Relaxed point defects in ScZrN2 (P4/mmm)

Each is one defect in a periodic cell, named by the atoms that it adds and removes. Nearby atoms may have rearranged, and its site needn't be the most stable one. Unless it was free, the lattice is the bulk crystal's, which may come from another functional.

Cu in place of one Sc atom (CuN34Sc16Zr17), relaxed in r2SCAN:
68
Lattice="3.2126 0 9.0632 6.4252 -6.4252 -4.5316 9.6378 3.2126 0" pbc="T T T"
Zr 8.023 -4.82 -2.282
Zr 11.249 -4.815 -2.277
N 6.425 -3.219 -2.277
N 9.636 -3.21 -2.267
N 12.858 -3.209 -2.273
Zr 11.248 -1.597 -2.265
Zr 14.469 -1.623 -2.311
N 16.055 -3.211 -2.2
N 8.031 -4.816 -0.004
N 11.244 -4.815 0
Sc 6.425 -3.22 -0.003
Sc 9.637 -3.212 0.004
Sc 12.856 -3.213 -0.006
Sc 16.068 -3.214 0.022
N 4.819 -1.616 -0.004
N 8.031 -1.618 -0.003
N 11.244 -1.614 -0.001
N 14.46 -1.61 -0.005
Sc 3.203 0.002 -0.005
Sc 6.41 -0.014 -0.002
Sc 9.628 0.034 -0.003
Sc 12.859 -0.012 -0.003
N 7.954 1.531 -0.004
N 11.301 1.541 -0.007
Cu 0.404 0.001 0.219
Zr 8.043 1.621 2.224
Zr 8.047 -4.835 2.305
Zr 11.223 -4.835 2.285
N 6.425 -3.212 2.267
N 9.635 -3.218 2.271
N 12.848 -3.215 2.266
N 16.068 -3.21 2.272
Zr 4.812 -1.605 2.259
Zr 8.027 -1.606 2.266
Zr 11.244 -1.606 2.265
Zr 14.462 -1.603 2.274
N 3.206 0.003 2.256
N 6.425 0.003 2.262
N 9.638 0.008 2.259
N 12.846 0.002 2.262
Zr 11.235 1.61 2.252
N 11.301 -4.751 4.525
N 14.454 -4.818 4.529
N 7.951 -4.738 4.528
Sc 6.407 -3.193 4.53
Sc 9.629 -3.243 4.53
Sc 12.86 -3.201 4.53
Sc 16.103 -3.212 4.529
N 4.809 -1.594 4.533
N 8.028 -1.592 4.529
N 11.24 -1.596 4.533
N 14.445 -1.597 4.532
Sc 3.208 0.007 4.505
Sc 6.422 0.008 4.532
Sc 9.635 0.006 4.529
Sc 12.843 0.01 4.537
N 8.032 1.61 4.527
N 11.241 1.608 4.527
N 3.201 0.004 6.709
N 6.421 -3.209 6.796
Zr 4.793 -1.579 6.819
Zr 8.023 -1.611 6.79
Zr 11.24 -1.602 6.796
N 6.416 0.003 6.8
N 9.635 0.002 6.795
N 12.848 0.011 6.806
Zr 8.03 1.608 6.805
Zr 11.26 1.626 6.839

Cu in place of one Zr atom (CuN34Sc17Zr16), relaxed in r2SCAN:
68
Lattice="3.2126 0 9.0632 6.4252 -6.4252 -4.5316 9.6378 3.2126 0" pbc="T T T"
Sc 6.457 -6.391 -4.493
Zr 11.222 -4.821 -2.277
N 15.996 -3.271 -2.272
N 3.227 -3.208 -2.265
N 9.682 -3.157 -2.275
N 12.849 -3.211 -2.269
N 6.364 -3.148 -2.271
Zr 8.022 -1.648 -2.269
Zr 11.265 -1.581 -2.269
Zr 14.509 -1.604 -2.267
Cu 8.374 -4.805 -1.948
N 11.232 -4.816 -0.021
Sc 6.451 -3.241 -0.04
Sc 9.625 -3.219 -0.023
Sc 12.857 -3.207 -0.017
Sc 16.085 -3.19 -0.037
N 4.815 -1.603 -0.001
N 8.033 -1.622 -0.009
N 11.246 -1.6 -0.003
N 14.473 -1.605 -0.003
Sc 3.171 0.041 0.029
Sc 6.411 -0.01 -0.007
Sc 9.634 0.005 -0.004
Sc 12.86 0.015 0.002
N 8.027 1.603 -0.004
N 11.24 1.626 0.003
N 8.029 -4.819 0.092
Zr 11.25 -4.818 2.241
Zr 8.031 -4.815 2.282
N 6.43 -3.224 2.262
N 9.643 -3.212 2.26
N 12.845 -3.204 2.259
N 16.069 -3.214 2.264
Zr 4.839 -1.624 2.264
Zr 8.028 -1.605 2.264
Zr 11.24 -1.598 2.266
Zr 14.461 -1.608 2.263
N 3.247 -0.051 2.256
N 6.4 -0.006 2.258
N 9.644 0.009 2.261
N 12.845 0.007 2.264
Zr 8.011 1.58 2.262
Zr 11.23 1.651 2.262
N 11.238 -4.815 4.407
N 8.047 -4.816 4.536
N 14.44 -4.815 4.528
Sc 6.437 -3.208 4.54
Sc 16.063 -3.213 4.541
N 4.815 -1.605 4.526
N 8.03 -1.605 4.532
N 11.241 -1.617 4.53
N 14.459 -1.607 4.534
Sc 3.197 0.009 4.509
Sc 6.416 -0.001 4.517
Sc 9.63 -0.001 4.531
Sc 12.853 0 4.528
N 8.028 1.61 4.525
N 11.246 1.619 4.529
Sc 9.671 -3.242 4.568
Sc 12.818 -3.242 4.557
Zr 4.818 -1.602 6.797
Zr 8.003 -1.583 6.795
N 3.207 0.005 6.793
N 6.413 0.02 6.792
N 9.64 -0.005 6.794
N 12.843 -0.01 6.798
Zr 8.03 1.611 6.794
Zr 11.245 1.605 6.797

Cu in place of one N atom (CuN33Sc17Zr17), relaxed in r2SCAN:
68
Lattice="3.2126 0 9.0632 6.4252 -6.4252 -4.5316 9.6378 3.2126 0" pbc="T T T"
Zr 11.244 -4.819 -2.266
Zr 8.127 -4.728 -2.266
N 6.43 -3.174 -2.265
N 9.663 -3.17 -2.267
N 12.819 -3.21 -2.263
Cu 16.063 -3.213 -2.266
Zr 11.25 -1.609 -2.261
Zr 14.371 -1.506 -2.264
N 8.058 -4.789 0.024
N 11.247 -4.817 -0.003
Sc 6.427 -3.231 -0.007
Sc 9.645 -3.208 0.01
Sc 12.873 -3.213 -0.006
N 4.82 -1.605 -0.003
N 8.031 -1.606 0
N 11.243 -1.608 0.003
N 14.437 -1.586 0.032
Sc 3.19 0.001 0.006
Sc 6.418 -0.004 -0.01
Sc 9.635 0.019 0.007
Sc 12.85 0 0
N 4.816 1.605 0.003
N 8.005 1.577 -0.024
N 11.264 1.586 -0.032
Sc 16.066 -3.217 0.134
Zr 8.036 -4.814 2.265
Zr 11.247 -4.808 2.261
N 6.423 -3.207 2.263
N 9.641 -3.208 2.267
N 12.852 -3.216 2.263
N 16.053 -3.213 2.295
Zr 4.813 -1.603 2.261
Zr 8.046 -1.615 2.264
Zr 11.238 -1.61 2.267
Zr 14.456 -1.611 2.269
N 3.244 -0.003 2.263
N 6.4 -0.043 2.267
N 9.633 -0.039 2.265
N 12.883 -0.035 2.275
Zr 7.936 1.516 2.266
Zr 11.33 1.506 2.264
N 8.008 -4.789 4.507
N 11.272 -4.791 4.499
Sc 6.425 -3.212 4.519
Sc 9.64 -3.226 4.54
Sc 12.858 -3.211 4.521
Sc 16.083 -3.212 4.542
N 4.818 -1.607 4.525
N 8.031 -1.606 4.53
N 11.244 -1.607 4.533
N 14.458 -1.605 4.538
Sc 3.193 0 4.522
Sc 6.418 -0.002 4.542
Sc 9.636 0.014 4.524
Sc 12.851 0 4.545
N 8.004 1.579 4.564
N 11.268 1.576 4.556
N 6.392 -3.177 6.788
Zr 4.819 -1.602 6.794
Zr 8.038 -1.603 6.797
Zr 11.229 -1.598 6.799
N 3.223 0.001 6.768
N 6.423 0.003 6.8
N 9.635 -0.005 6.796
N 12.853 -0.006 6.8
Zr 8.029 1.596 6.802
Zr 11.239 1.601 6.798
Sc 3.21 0.004 8.929

Bi in place of one Sc atom (BiN34Sc16Zr17), relaxed in r2SCAN:
68
Lattice="3.2126 0 9.0632 6.4252 -6.4252 -4.5316 9.6378 3.2126 0" pbc="T T T"
Zr 11.246 -4.815 -2.26
N 3.213 -3.213 -2.266
N 6.426 -3.218 -2.267
N 9.641 -3.209 -2.266
N 12.858 -3.214 -2.265
Zr 8.031 -1.606 -2.266
Zr 11.239 -1.612 -2.261
Zr 8.054 -4.79 -2.227
Zr 14.428 -1.581 -2.229
N 16.065 -3.213 -2.15
N 8.032 -4.812 0
N 11.248 -4.816 -0.004
Sc 6.424 -3.203 -0.002
Sc 9.64 -3.207 0.001
Sc 12.847 -3.211 -0.002
Sc 16.055 -3.213 0.032
N 4.819 -1.608 -0.001
N 8.032 -1.611 0
N 11.243 -1.611 0.002
N 14.458 -1.608 0.004
Bi 0 0 0
Sc 3.245 0.001 0.001
Sc 6.408 -0.022 0.001
Sc 9.638 -0.034 -0.001
Sc 12.869 -0.02 0.006
N 7.947 1.52 0.002
N 11.327 1.522 0
N 4.819 1.606 0
Zr 8.008 -4.788 2.227
Zr 11.269 -4.793 2.223
N 6.422 -3.21 2.264
N 9.639 -3.217 2.267
N 12.855 -3.21 2.267
N 16.069 -3.213 2.274
Zr 4.826 -1.606 2.268
Zr 8.036 -1.605 2.266
Zr 11.24 -1.607 2.265
Zr 14.45 -1.606 2.264
N 3.206 0 2.257
N 6.421 -0.002 2.265
N 9.637 0.004 2.265
N 12.853 -0.003 2.268
Zr 8.007 1.58 2.308
Zr 11.268 1.576 2.305
N 7.949 -4.735 4.531
N 11.328 -4.732 4.53
Sc 6.407 -3.193 4.525
Sc 9.637 -3.178 4.533
Sc 12.867 -3.191 4.531
Sc 16.031 -3.214 4.531
N 4.817 -1.604 4.527
N 8.033 -1.602 4.53
N 11.244 -1.602 4.531
N 14.456 -1.605 4.533
Sc 3.221 0 4.5
Sc 6.429 -0.001 4.534
Sc 9.635 -0.006 4.53
Sc 12.852 -0.01 4.534
N 8.027 1.603 4.535
N 11.244 1.6 4.532
N 3.211 0.001 6.681
Zr 4.847 -1.632 6.761
Zr 8.036 -1.601 6.792
N 6.418 0.002 6.797
N 9.635 -0.003 6.798
N 12.85 0.005 6.799
Zr 8.03 1.603 6.792
Zr 11.221 1.577 6.759

Bi in place of one Zr atom (BiN34Sc17Zr16), relaxed in r2SCAN:
68
Lattice="3.2126 0 9.0632 6.4252 -6.4252 -4.5316 9.6378 3.2126 0" pbc="T T T"
Bi 8.031 -4.819 -2.266
Zr 11.29 -4.816 -2.268
N 15.991 -3.29 -2.264
N 12.85 -3.213 -2.266
N 6.354 -3.131 -2.264
N 9.71 -3.135 -2.268
Zr 11.266 -1.573 -2.267
Zr 14.411 -1.609 -2.263
N 11.235 -4.818 -0.017
Sc 6.414 -3.203 0.014
Sc 9.649 -3.194 0.014
Sc 12.854 -3.21 0.001
Sc 16.048 -3.227 0.019
N 4.819 -1.606 0
N 8.033 -1.612 -0.006
N 11.247 -1.603 -0.002
N 14.465 -1.607 -0.001
Sc 3.224 -0.009 -0.014
Sc 6.423 -0.001 -0.005
Sc 9.638 0 0
Sc 12.852 0.001 0.005
N 8.029 1.603 0.002
N 11.243 1.612 0.006
N 8.032 -4.82 0.118
Zr 11.256 -4.817 2.227
Zr 8.019 -4.821 2.305
N 6.439 -3.227 2.269
N 9.638 -3.218 2.266
N 12.845 -3.213 2.263
N 16.068 -3.212 2.269
Zr 4.846 -1.638 2.272
Zr 8.034 -1.597 2.264
Zr 11.246 -1.604 2.267
Zr 14.449 -1.612 2.264
N 3.283 -0.082 2.264
N 6.41 -0.018 2.263
N 9.635 -0.003 2.266
N 12.857 0 2.267
Zr 8.01 1.573 2.267
Zr 11.241 1.555 2.265
N 11.243 -4.817 4.413
N 8.04 -4.82 4.548
N 14.448 -4.818 4.532
Sc 6.425 -3.209 4.533
Sc 9.627 -3.193 4.517
Sc 12.865 -3.198 4.513
Sc 16.059 -3.215 4.53
N 4.819 -1.607 4.528
N 8.032 -1.605 4.535
N 11.244 -1.609 4.534
N 14.46 -1.605 4.537
Sc 3.223 -0.019 4.546
Sc 6.425 -0.003 4.53
Sc 9.634 0.001 4.533
Sc 12.854 -0.001 4.53
N 8.028 1.605 4.526
N 11.244 1.609 4.529
N 6.441 -3.195 6.8
Zr 4.816 -1.616 6.799
Zr 8.004 -1.574 6.792
Zr 11.247 -1.555 6.798
N 3.212 0.006 6.797
N 6.411 0.014 6.795
N 9.631 0 6.796
N 12.853 0.003 6.798
Zr 8.039 1.612 6.799
Zr 11.242 1.604 6.796
Sc 12.839 3.194 9.049

Bi in place of one N atom (BiN33Sc17Zr17), relaxed in r2SCAN:
68
Lattice="3.2126 0 9.0632 6.4252 -6.4252 -4.5316 9.6378 3.2126 0" pbc="T T T"
Zr 11.231 -4.819 -2.3
N 3.223 -3.208 -2.255
N 12.855 -3.206 -2.274
Zr 8.036 -1.615 -2.269
Zr 14.478 -1.605 -2.261
N 6.413 -3.192 -2.214
N 9.666 -3.176 -2.228
N 16.041 -3.241 -2.207
Zr 11.263 -1.584 -2.245
Zr 8.021 -4.815 -1.956
N 11.244 -4.807 -0.12
Sc 6.417 -3.203 0.035
Sc 9.644 -3.159 0
Sc 12.879 -3.186 -0.032
Sc 16.041 -3.235 0.035
N 4.873 -1.671 0.012
N 8.038 -1.6 -0.001
N 11.255 -1.599 0
N 14.461 -1.606 0.006
Sc 3.407 -0.199 0
Sc 6.448 -0.006 -0.006
Sc 9.647 -0.023 0.001
Sc 12.849 -0.029 0.006
N 7.984 1.542 0
N 11.247 1.546 0.004
Sc 9.455 3.01 0.008
N 8.038 -4.827 0.123
Zr 11.26 -4.82 1.959
N 9.623 -3.177 2.227
N 12.879 -3.181 2.209
Zr 8.021 -1.59 2.244
Zr 14.478 -1.591 2.243
Zr 8.051 -4.815 2.303
N 6.441 -3.209 2.283
N 16.066 -3.217 2.276
Zr 4.836 -1.619 2.291
Zr 11.252 -1.609 2.271
N 3.234 -0.032 2.307
N 6.417 0.002 2.251
N 9.64 0.002 2.266
N 12.855 0.002 2.269
Zr 8.018 1.596 2.292
Zr 11.245 1.613 2.263
Bi 11.249 -4.816 4.533
Sc 6.41 -3.202 4.54
Sc 16.067 -3.211 4.533
Sc 9.45 -3.01 4.534
Sc 13.042 -3.005 4.526
N 4.819 -1.609 4.535
N 7.985 -1.538 4.522
N 11.249 -1.542 4.531
N 14.512 -1.538 4.535
Sc 3.214 -0.049 4.535
Sc 6.441 -0.005 4.5
Sc 9.646 0.033 4.528
Sc 12.848 0.028 4.534
N 8.034 1.61 4.528
N 11.24 1.603 4.534
N 7.988 -4.815 4.557
N 6.445 -0.017 6.748
Zr 4.822 -1.593 6.803
Zr 8.035 -1.605 6.798
N 3.192 -0.032 6.763
N 9.635 0 6.789
N 12.854 0.002 6.799
Zr 8.017 1.61 6.795
Zr 11.233 1.589 6.779
N 8.084 1.607 9.041

Ir in place of one Sc atom (IrN34Sc16Zr17), relaxed in r2SCAN:
68
Lattice="3.2126 0 9.0632 6.4252 -6.4252 -4.5316 9.6378 3.2126 0" pbc="T T T"
Zr 8.03 -4.812 -2.256
Zr 11.247 -4.817 -2.261
N 3.213 -3.213 -2.266
N 6.426 -3.225 -2.274
N 9.63 -3.221 -2.275
N 12.863 -3.213 -2.274
N 16.065 -3.211 -2.299
Zr 8.031 -1.606 -2.266
Zr 11.241 -1.606 -2.261
Zr 14.449 -1.603 -2.258
N 8.032 -4.827 0.001
N 11.239 -4.822 0.012
Sc 6.424 -3.208 -0.002
Sc 9.637 -3.21 0.003
Sc 12.847 -3.212 -0.003
Sc 16.058 -3.211 0.029
N 4.82 -1.596 0
N 8.031 -1.599 -0.001
N 11.244 -1.597 0.001
N 14.453 -1.601 -0.011
Ir 0 0 0
Sc 3.201 0 0.006
Sc 6.413 -0.01 0.002
Sc 9.638 0.015 -0.001
Sc 12.862 -0.009 0.002
N 4.819 1.606 0
N 8.046 1.622 -0.001
N 11.227 1.623 0.001
Zr 8.027 -4.811 2.255
Zr 11.245 -4.819 2.254
N 6.433 -3.223 2.273
N 9.638 -3.225 2.273
N 12.844 -3.222 2.276
N 16.075 -3.213 2.264
Zr 4.824 -1.608 2.269
Zr 8.035 -1.605 2.269
Zr 11.24 -1.608 2.262
Zr 14.452 -1.604 2.263
N 3.201 0 2.267
N 6.431 0.009 2.255
N 9.638 0.012 2.259
N 12.842 0.01 2.259
Zr 8.031 1.606 2.277
Zr 11.249 1.598 2.276
N 8.048 -4.836 4.531
N 11.229 -4.835 4.532
Sc 6.414 -3.203 4.53
Sc 9.638 -3.227 4.533
Sc 12.863 -3.202 4.53
Sc 16.074 -3.213 4.526
N 4.822 -1.611 4.543
N 8.031 -1.615 4.531
N 11.245 -1.614 4.533
N 14.456 -1.617 4.532
Sc 3.218 -0.002 4.502
Sc 6.429 0 4.535
Sc 9.639 -0.003 4.528
Sc 12.851 -0.005 4.534
N 8.036 1.61 4.52
N 11.243 1.614 4.531
Zr 4.827 -1.609 6.79
Zr 8.034 -1.606 6.793
N 3.211 -0.001 6.831
N 6.413 0.001 6.806
N 9.645 0.009 6.807
N 12.85 0.012 6.805
Zr 8.029 1.604 6.792
Zr 11.246 1.6 6.787

Ir in place of one Zr atom (IrN34Sc17Zr16), relaxed in r2SCAN:
68
Lattice="3.2126 0 9.0632 6.4252 -6.4252 -4.5316 9.6378 3.2126 0" pbc="T T T"
Sc 6.444 -6.415 -4.514
N 11.231 -4.817 -4.521
Ir 8.036 -4.817 -2.264
Zr 11.255 -4.812 -2.26
N 3.229 -3.218 -2.263
N 6.456 -3.235 -2.266
N 9.615 -3.238 -2.264
N 12.854 -3.211 -2.264
N 16.095 -3.181 -2.265
Zr 8.041 -1.602 -2.263
Zr 11.269 -1.575 -2.267
Zr 14.453 -1.609 -2.269
N 8.036 -4.816 -0.015
N 11.232 -4.817 0.012
Sc 6.44 -3.227 -0.021
Sc 9.626 -3.219 -0.015
Sc 12.859 -3.208 -0.001
Sc 16.078 -3.196 -0.017
N 4.822 -1.604 0.001
N 8.036 -1.622 -0.008
N 11.243 -1.61 -0.006
N 14.477 -1.604 -0.008
Sc 3.205 0.018 0.024
Sc 6.425 -0.003 -0.004
Sc 9.642 0.002 0.001
Sc 12.858 0.007 0.007
N 8.04 1.614 0.008
N 11.246 1.626 0.011
Zr 11.265 -4.821 2.242
Zr 8.018 -4.813 2.292
N 6.429 -3.21 2.256
N 9.646 -3.232 2.268
N 12.842 -3.217 2.276
N 16.079 -3.204 2.259
Zr 4.856 -1.628 2.269
Zr 8.04 -1.587 2.268
Zr 11.246 -1.601 2.269
Zr 14.448 -1.612 2.264
N 3.189 0.027 2.269
N 6.416 0.01 2.266
N 9.653 0.015 2.266
N 12.855 0.022 2.267
Zr 8.015 1.579 2.269
Zr 11.242 1.605 2.266
N 8.051 -4.816 4.522
N 11.246 -4.818 4.549
Sc 6.429 -3.206 4.533
Sc 16.061 -3.213 4.535
N 4.815 -1.595 4.524
N 8.043 -1.613 4.542
N 11.246 -1.619 4.538
N 14.457 -1.612 4.543
Sc 3.203 0.009 4.515
Sc 6.429 -0.002 4.533
Sc 9.639 0.003 4.538
Sc 12.857 0.001 4.528
N 8.039 1.616 4.522
N 11.249 1.623 4.527
Sc 9.654 -3.218 4.55
Sc 12.843 -3.225 4.551
Zr 4.818 -1.621 6.798
Zr 8.001 -1.581 6.797
N 3.212 0.024 6.798
N 6.429 0.001 6.81
N 9.641 -0.018 6.799
N 12.843 -0.011 6.8
Zr 8.047 1.616 6.802
Zr 11.25 1.605 6.797

Ir in place of one N atom (IrN33Sc17Zr17), relaxed in r2SCAN:
68
Lattice="3.2126 0 9.0632 6.4252 -6.4252 -4.5316 9.6378 3.2126 0" pbc="T T T"
Zr 11.233 -4.82 -2.279
N 3.216 -3.211 -2.262
N 12.853 -3.209 -2.271
Zr 8.031 -1.615 -2.267
Zr 14.471 -1.605 -2.263
N 6.408 -3.194 -2.223
N 9.661 -3.181 -2.234
N 16.036 -3.241 -2.222
Zr 11.255 -1.595 -2.247
Zr 8.028 -4.82 -2.078
N 11.247 -4.815 -0.065
Sc 6.414 -3.203 0.017
Sc 9.641 -3.182 -0.002
Sc 12.864 -3.197 -0.017
Sc 16.049 -3.228 0.017
N 4.842 -1.637 0.009
N 8.032 -1.602 -0.004
N 11.252 -1.604 0.002
N 14.459 -1.607 -0.001
Sc 3.331 -0.123 0.001
Sc 6.439 0.001 -0.004
Sc 9.643 -0.015 -0.001
Sc 12.844 -0.018 0.002
N 11.245 1.539 0.001
N 4.878 1.604 -0.01
N 8.01 1.572 0
Sc 9.521 3.086 0.001
N 8.029 -4.823 0.065
Zr 11.248 -4.818 2.078
N 9.616 -3.182 2.233
N 12.877 -3.184 2.222
Zr 8.024 -1.601 2.247
Zr 14.467 -1.598 2.246
Zr 8.042 -4.818 2.279
N 6.432 -3.212 2.273
N 16.061 -3.216 2.271
Zr 4.827 -1.612 2.285
Zr 11.245 -1.612 2.266
N 3.235 -0.031 2.298
N 6.418 -0.001 2.259
N 9.636 0.001 2.263
N 12.852 -0.001 2.269
Zr 8.021 1.598 2.285
Zr 11.243 1.612 2.266
N 7.972 -4.817 4.542
Ir 11.244 -4.819 4.532
Sc 6.411 -3.214 4.536
Sc 16.063 -3.213 4.532
Sc 9.519 -3.089 4.53
Sc 12.968 -3.086 4.53
N 4.818 -1.611 4.536
N 8.008 -1.576 4.523
N 14.478 -1.572 4.532
N 11.244 -1.539 4.53
Sc 3.21 -0.03 4.534
Sc 6.436 -0.009 4.514
Sc 9.644 0.018 4.529
Sc 12.845 0.015 4.532
N 8.029 1.607 4.533
N 11.237 1.604 4.529
Zr 4.82 -1.597 6.799
Zr 8.031 -1.606 6.797
N 3.189 -0.032 6.766
N 6.442 -0.018 6.755
N 9.634 -0.002 6.794
N 12.85 0 6.797
Zr 8.017 1.605 6.795
Zr 11.234 1.595 6.779

Sb in place of one Sc atom (N34SbSc16Zr17), relaxed in r2SCAN:
68
Lattice="3.2126 0 9.0632 6.4252 -6.4252 -4.5316 9.6378 3.2126 0" pbc="T T T"
Zr 11.245 -4.816 -2.26
N 3.213 -3.213 -2.266
N 6.426 -3.218 -2.268
N 9.64 -3.21 -2.268
N 12.858 -3.214 -2.267
Zr 8.031 -1.606 -2.266
Zr 11.24 -1.611 -2.262
Zr 8.051 -4.795 -2.233
N 16.064 -3.213 -2.207
Zr 14.432 -1.584 -2.235
N 8.032 -4.816 0
N 11.246 -4.818 -0.002
Sc 6.425 -3.206 -0.001
Sc 9.639 -3.209 0
Sc 12.847 -3.212 -0.001
Sc 16.057 -3.212 0.027
N 4.819 -1.606 -0.001
N 8.031 -1.608 0.001
N 11.244 -1.607 0.002
N 14.457 -1.607 0.002
Sb 0 0 0
Sc 3.237 0.001 0.002
Sc 6.409 -0.019 0.001
Sc 9.638 -0.026 -0.001
Sc 12.868 -0.017 0.004
N 4.819 1.606 0
N 7.982 1.557 0.001
N 11.291 1.559 0.001
Zr 8.012 -4.793 2.232
Zr 11.264 -4.797 2.231
N 6.423 -3.211 2.266
N 9.639 -3.217 2.267
N 12.853 -3.211 2.268
N 16.069 -3.213 2.27
Zr 4.825 -1.606 2.269
Zr 8.035 -1.605 2.267
Zr 11.24 -1.607 2.265
Zr 14.45 -1.607 2.263
N 3.207 0 2.262
N 6.423 -0.001 2.263
N 9.637 0.004 2.264
N 12.852 -0.002 2.266
Zr 8.011 1.584 2.301
Zr 11.264 1.581 2.299
N 7.985 -4.772 4.531
N 11.293 -4.769 4.531
Sc 6.408 -3.195 4.528
Sc 9.638 -3.187 4.533
Sc 12.866 -3.194 4.531
Sc 16.039 -3.214 4.53
N 4.818 -1.606 4.529
N 8.032 -1.605 4.53
N 11.245 -1.605 4.531
N 14.456 -1.606 4.532
Sc 3.219 -0.001 4.505
Sc 6.429 0 4.532
Sc 9.636 -0.004 4.531
Sc 12.85 -0.007 4.533
N 8.029 1.605 4.534
N 11.244 1.604 4.532
N 3.211 0.001 6.739
Zr 4.843 -1.628 6.767
Zr 8.036 -1.601 6.793
N 6.418 0.001 6.798
N 9.636 -0.003 6.8
N 12.85 0.005 6.799
Zr 8.031 1.603 6.791
Zr 11.225 1.583 6.764

Sb in place of one Zr atom (N34SbSc17Zr16), relaxed in r2SCAN:
68
Lattice="3.2126 0 9.0632 6.4252 -6.4252 -4.5316 9.6378 3.2126 0" pbc="T T T"
N 11.24 -4.816 -4.528
Sb 8.035 -4.817 -2.265
Zr 11.284 -4.814 -2.265
N 6.398 -3.17 -2.263
N 9.674 -3.173 -2.266
N 12.854 -3.21 -2.264
N 16.034 -3.248 -2.263
Zr 11.269 -1.575 -2.265
Zr 14.424 -1.607 -2.264
N 11.241 -4.816 -0.008
Sc 6.421 -3.205 0.01
Sc 9.647 -3.198 0.011
Sc 12.858 -3.208 0.003
Sc 16.058 -3.22 0.014
N 4.823 -1.604 0.001
N 8.036 -1.61 -0.004
N 11.25 -1.602 -0.003
N 14.468 -1.605 -0.001
Sc 3.224 -0.004 -0.007
Sc 6.427 0.001 -0.003
Sc 9.642 0.002 0.001
Sc 12.856 0.003 0.006
N 8.033 1.606 0.006
N 11.247 1.613 0.006
N 8.036 -4.818 0.069
Zr 11.259 -4.816 2.231
Zr 8.024 -4.817 2.303
N 6.44 -3.221 2.267
N 9.643 -3.219 2.268
N 12.848 -3.213 2.266
N 16.073 -3.208 2.269
Zr 4.849 -1.633 2.271
Zr 8.037 -1.596 2.267
Zr 11.249 -1.601 2.267
Zr 14.453 -1.608 2.267
N 3.247 -0.038 2.266
N 6.418 -0.01 2.266
N 9.638 0.001 2.267
N 12.86 0.004 2.268
Zr 8.013 1.579 2.268
Zr 11.247 1.568 2.267
N 8.042 -4.818 4.542
N 11.247 -4.815 4.466
Sc 6.428 -3.207 4.534
Sc 9.636 -3.197 4.523
Sc 12.863 -3.201 4.52
Sc 16.063 -3.213 4.531
N 4.821 -1.604 4.528
N 8.037 -1.605 4.537
N 11.248 -1.606 4.536
N 14.462 -1.605 4.54
Sc 3.222 -0.012 4.543
Sc 6.43 -0.001 4.532
Sc 9.639 0.004 4.535
Sc 12.857 0.001 4.531
N 8.034 1.609 4.526
N 11.247 1.61 4.53
N 6.44 -3.199 6.801
Zr 4.821 -1.613 6.799
Zr 8.009 -1.575 6.795
Zr 11.249 -1.564 6.799
N 3.215 0.011 6.798
N 6.418 0.012 6.799
N 9.635 0 6.798
N 12.857 0.003 6.799
Zr 8.043 1.613 6.799
Zr 11.246 1.605 6.799
Sc 12.848 3.202 9.054

Sb in place of one N atom (N33SbSc17Zr17), relaxed in r2SCAN:
68
Lattice="3.2126 0 9.0632 6.4252 -6.4252 -4.5316 9.6378 3.2126 0" pbc="T T T"
Zr 11.232 -4.818 -2.296
N 3.223 -3.208 -2.255
N 12.855 -3.206 -2.272
Zr 8.036 -1.615 -2.269
Zr 14.478 -1.605 -2.262
N 6.413 -3.192 -2.216
N 9.666 -3.177 -2.229
N 16.042 -3.24 -2.21
Zr 11.262 -1.586 -2.247
Zr 8.025 -4.816 -1.985
N 11.245 -4.808 -0.109
Sc 6.418 -3.203 0.031
Sc 9.644 -3.164 0
Sc 12.877 -3.189 -0.029
Sc 16.043 -3.232 0.032
N 4.868 -1.664 0.011
N 8.038 -1.6 -0.001
N 11.255 -1.599 0.001
N 14.461 -1.606 0.005
Sc 3.391 -0.181 0
Sc 6.447 -0.004 -0.005
Sc 9.647 -0.021 0
Sc 12.85 -0.026 0.005
N 7.989 1.548 0
N 11.247 1.549 0.003
Sc 9.47 3.028 0.007
N 8.037 -4.826 0.112
Zr 11.257 -4.819 1.988
N 9.623 -3.179 2.228
N 12.879 -3.182 2.212
Zr 8.023 -1.592 2.246
Zr 14.476 -1.593 2.245
Zr 8.05 -4.815 2.298
N 6.44 -3.209 2.281
N 16.066 -3.216 2.275
Zr 4.835 -1.617 2.288
Zr 11.252 -1.609 2.271
N 3.235 -0.03 2.306
N 6.419 0.002 2.253
N 9.64 0.002 2.266
N 12.855 0.002 2.268
Zr 8.019 1.597 2.289
Zr 11.245 1.613 2.263
Sb 11.248 -4.817 4.533
Sc 6.411 -3.204 4.54
Sc 16.067 -3.211 4.533
Sc 9.467 -3.028 4.534
Sc 13.026 -3.024 4.527
N 4.82 -1.608 4.535
N 7.99 -1.545 4.523
N 11.248 -1.545 4.531
N 14.507 -1.544 4.534
Sc 3.214 -0.044 4.535
Sc 6.44 -0.005 4.503
Sc 9.645 0.03 4.529
Sc 12.849 0.025 4.534
N 8.034 1.61 4.529
N 11.241 1.604 4.534
N 7.989 -4.815 4.554
Zr 4.822 -1.594 6.804
Zr 8.035 -1.605 6.798
N 3.192 -0.03 6.763
N 6.445 -0.017 6.75
N 9.635 0 6.79
N 12.854 0.002 6.799
Zr 8.018 1.61 6.796
Zr 11.234 1.591 6.781
N 8.082 1.607 9.044
